Relaxed crystal structures

MnNi3 (P63/mmc), relaxed in r2SCAN:
{"group": "P6_3/mmc", "cell": {"a": 5.02, "c": 8.188}, "sites": [["Mn", "2a", 0, 0, 0], ["Mn", "2c", "1/3", "2/3", 0.25], ["Ni", "6g", 0.5, 0, 0], ["Ni", "6h", 0.8294, 0.6588, 0.25]]}
